Relaxed surfaces of Mn5Co6Al (Cmmm)

Miller indices refer to the conventional cell with roughly a = 4.0 Å, b = 12.1 Å, c = 5.7 Å. A slab's termination, or an adsorbate's site, needn't be the most stable one. Unless it was free, the lattice is the bulk crystal's, which may come from another functional.

A (100) slab with N added as an adsorbate (4 Al, 24 Co, 20 Mn and 1 N atoms, net moment 86.8 μB), relaxed in RPBE with the first 24 atoms held:
49
Lattice="5.7598 0 0 0 12.1968 0 0 0 20.3741" pbc="T T F"
Mn 0 0 5.845
Al 2.88 0 5.862
Mn 0 4.042 5.876
Mn 2.88 4.095 5.905
Co 1.412 6.098 5.914
Co 4.348 6.098 5.914
Mn 2.88 8.101 5.905
Mn 0 8.155 5.876
Co 1.478 2.046 6
Co 4.282 2.046 6
Co 1.478 10.151 6
Co 4.282 10.151 6
Co 1.411 0 7.939
Co 4.349 0 7.939
Mn 0 2.021 7.905
Mn 2.88 2.003 7.933
Co 1.427 4.043 7.94
Co 4.333 4.043 7.94
Mn 0 6.098 7.892
Al 2.88 6.098 7.922
Co 1.427 8.154 7.94
Co 4.333 8.154 7.94
Mn 0 10.176 7.905
Mn 2.88 10.193 7.933
Mn 2.88 4.1 9.935
Co 1.408 6.098 9.935
Co 4.352 6.098 9.935
Mn 2.88 8.104 9.943
Al 2.88 12.187 9.918
Mn 0 0.006 9.968
Co 1.446 2.054 9.962
Co 4.314 2.054 9.962
Mn 0 4.076 9.971
Mn 0 8.123 9.972
Co 1.423 10.146 9.962
Co 4.337 10.146 9.962
Co 1.49 4.049 11.875
Co 4.27 4.049 11.875
Co 1.467 8.127 11.871
Co 4.293 8.127 11.871
Co 1.442 0.01 11.988
Co 4.318 0.01 11.988
Mn 0 2.068 12.014
Mn 2.88 2.075 12.004
Mn 0 6.09 12.031
Al 2.88 6.097 12.004
Mn 0 10.146 12.042
Mn 2.88 10.142 12.017
N 2.88 0.549 12.945

A (100) slab with N added as an adsorbate (4 Al, 24 Co, 20 Mn and 1 N atoms, net moment 86.5 μB), relaxed in RPBE with the first 24 atoms held:
49
Lattice="5.7598 0 0 0 12.1968 0 0 0 20.3741" pbc="T T F"
Mn 0 0 5.845
Al 2.88 0 5.862
Mn 0 4.042 5.876
Mn 2.88 4.095 5.905
Co 1.412 6.098 5.914
Co 4.348 6.098 5.914
Mn 2.88 8.101 5.905
Mn 0 8.155 5.876
Co 1.478 2.046 6
Co 4.282 2.046 6
Co 1.478 10.151 6
Co 4.282 10.151 6
Co 1.411 0 7.939
Co 4.349 0 7.939
Mn 0 2.021 7.905
Mn 2.88 2.003 7.933
Co 1.427 4.043 7.94
Co 4.333 4.043 7.94
Mn 0 6.098 7.892
Al 2.88 6.098 7.922
Co 1.427 8.154 7.94
Co 4.333 8.154 7.94
Mn 0 10.176 7.905
Mn 2.88 10.193 7.933
Co 1.429 2.052 9.932
Co 4.334 2.052 9.916
Mn 2.874 4.092 9.946
Co 1.41 6.094 9.944
Co 4.353 6.099 9.941
Mn 2.884 8.104 9.95
Co 4.336 10.141 9.947
Mn 0.005 4.073 9.968
Mn 5.758 8.124 9.984
Co 1.425 10.148 9.953
Mn 0.004 12.192 9.975
Al 2.871 12.195 9.95
Co 4.348 0.032 11.905
Co 1.47 3.928 11.947
Co 4.298 4.019 11.868
Co 1.488 8.131 11.893
Co 4.274 8.132 11.903
Co 1.412 0.121 11.998
Mn 3.006 2.008 11.972
Mn 5.64 2.05 11.995
Mn 0.019 6.076 12.024
Al 2.861 6.052 11.984
Mn 0.013 10.157 12.019
Mn 2.868 10.217 11.976
N 1.445 1.945 12.842

A (100) slab with O added as an adsorbate (4 Al, 24 Co, 20 Mn and 1 O atoms, net moment 86.2 μB), relaxed in RPBE with the first 24 atoms held:
49
Lattice="5.7598 0 0 0 12.1968 0 0 0 20.3741" pbc="T T F"
Mn 0 0 5.845
Al 2.88 0 5.862
Mn 0 4.042 5.876
Mn 2.88 4.095 5.905
Co 1.412 6.098 5.914
Co 4.348 6.098 5.914
Mn 2.88 8.101 5.905
Mn 0 8.155 5.876
Co 1.478 2.046 6
Co 4.282 2.046 6
Co 1.478 10.151 6
Co 4.282 10.151 6
Co 1.411 0 7.939
Co 4.349 0 7.939
Mn 0 2.021 7.905
Mn 2.88 2.003 7.933
Co 1.427 4.043 7.94
Co 4.333 4.043 7.94
Mn 0 6.098 7.892
Al 2.88 6.098 7.922
Co 1.427 8.154 7.94
Co 4.333 8.154 7.94
Mn 0 10.176 7.905
Mn 2.88 10.193 7.933
Al 2.879 0 9.948
Co 4.334 2.059 9.937
Mn 2.877 4.097 9.94
Co 1.409 6.106 9.932
Co 4.352 6.097 9.929
Mn 2.884 8.106 9.937
Co 1.427 10.143 9.945
Mn 5.753 0.002 9.968
Co 1.424 2.051 9.95
Mn 0 4.077 9.969
Mn 5.754 8.126 9.965
Co 4.336 10.142 9.964
Co 1.404 0.032 11.946
Co 4.347 0.001 11.915
Co 1.477 4.066 11.88
Co 4.283 4.058 11.87
Co 1.464 8.116 11.854
Co 4.287 8.184 11.861
Mn 2.882 2.017 11.972
Mn 5.758 2.07 12.004
Al 2.891 6.109 11.995
Mn 5.751 6.102 12.022
Mn 2.901 10.184 12.028
Mn 5.747 10.14 12.067
O 1.455 10.744 13.078

A (100) slab with O added as an adsorbate (4 Al, 24 Co, 20 Mn and 1 O atoms, net moment 87.6 μB), relaxed in RPBE with the first 24 atoms held:
49
Lattice="5.7598 0 0 0 12.1968 0 0 0 20.3741" pbc="T T F"
Mn 0 0 5.845
Al 2.88 0 5.862
Mn 0 4.042 5.876
Mn 2.88 4.095 5.905
Co 1.412 6.098 5.914
Co 4.348 6.098 5.914
Mn 2.88 8.101 5.905
Mn 0 8.155 5.876
Co 1.478 2.046 6
Co 4.282 2.046 6
Co 1.478 10.151 6
Co 4.282 10.151 6
Co 1.411 0 7.939
Co 4.349 0 7.939
Mn 0 2.021 7.905
Mn 2.88 2.003 7.933
Co 1.427 4.043 7.94
Co 4.333 4.043 7.94
Mn 0 6.098 7.892
Al 2.88 6.098 7.922
Co 1.427 8.154 7.94
Co 4.333 8.154 7.94
Mn 0 10.176 7.905
Mn 2.88 10.193 7.933
Mn 2.88 4.098 9.93
Co 1.41 6.1 9.932
Co 4.35 6.1 9.932
Mn 2.88 8.102 9.939
Al 2.88 12.189 9.925
Mn 0 0 10
Co 1.441 2.054 9.957
Co 4.318 2.054 9.957
Mn 0 4.081 9.965
Mn 0 8.122 9.966
Co 1.422 10.147 9.952
Co 4.338 10.147 9.952
Co 1.494 4.063 11.869
Co 4.266 4.063 11.869
Co 1.46 8.132 11.865
Co 4.3 8.132 11.865
Co 1.445 0.025 12.007
Co 4.315 0.025 12.007
Mn 0 2.095 12.003
Mn 2.88 2.097 12.013
Mn 0 6.093 12.029
Al 2.88 6.109 12.006
Mn 2.88 10.125 11.99
Mn 0 10.153 12.028
O 2.88 0.606 13.095

A (100) slab (4 Al, 24 Co and 20 Mn atoms, net moment 87.9 μB), relaxed in RPBE with the first 24 atoms held:
48
Lattice="5.7598 0 0 0 12.1968 0 0 0 20.3741" pbc="T T F"
Mn 0 0 5.845
Al 2.88 0 5.862
Mn 0 4.042 5.876
Mn 2.88 4.095 5.905
Co 1.412 6.098 5.914
Co 4.348 6.098 5.914
Mn 2.88 8.101 5.905
Mn 0 8.155 5.876
Co 1.478 2.046 6
Co 4.282 2.046 6
Co 1.478 10.151 6
Co 4.282 10.151 6
Co 1.411 0 7.939
Co 4.349 0 7.939
Mn 0 2.021 7.905
Mn 2.88 2.003 7.933
Co 1.427 4.043 7.94
Co 4.333 4.043 7.94
Mn 0 6.098 7.892
Al 2.88 6.098 7.922
Co 1.427 8.154 7.94
Co 4.333 8.154 7.94
Mn 0 10.176 7.905
Mn 2.88 10.193 7.933
Al 2.879 0.001 9.95
Co 1.426 2.056 9.936
Co 4.334 2.056 9.935
Mn 2.88 4.096 9.942
Co 1.41 6.1 9.934
Co 4.35 6.099 9.933
Mn 2.88 8.104 9.942
Co 1.425 10.143 9.936
Co 4.334 10.144 9.936
Mn 0 0.001 9.98
Mn 0 4.078 9.971
Mn 5.759 8.121 9.971
Co 1.408 0.005 11.95
Co 4.351 0.002 11.947
Co 1.478 4.056 11.876
Co 4.282 4.056 11.875
Co 1.476 8.146 11.873
Co 4.285 8.148 11.875
Mn 2.88 2.003 11.973
Mn 0 2.058 12.004
Mn 0 6.1 12.028
Al 2.88 6.103 12.007
Mn 0.001 10.147 12.004
Mn 2.879 10.199 11.972
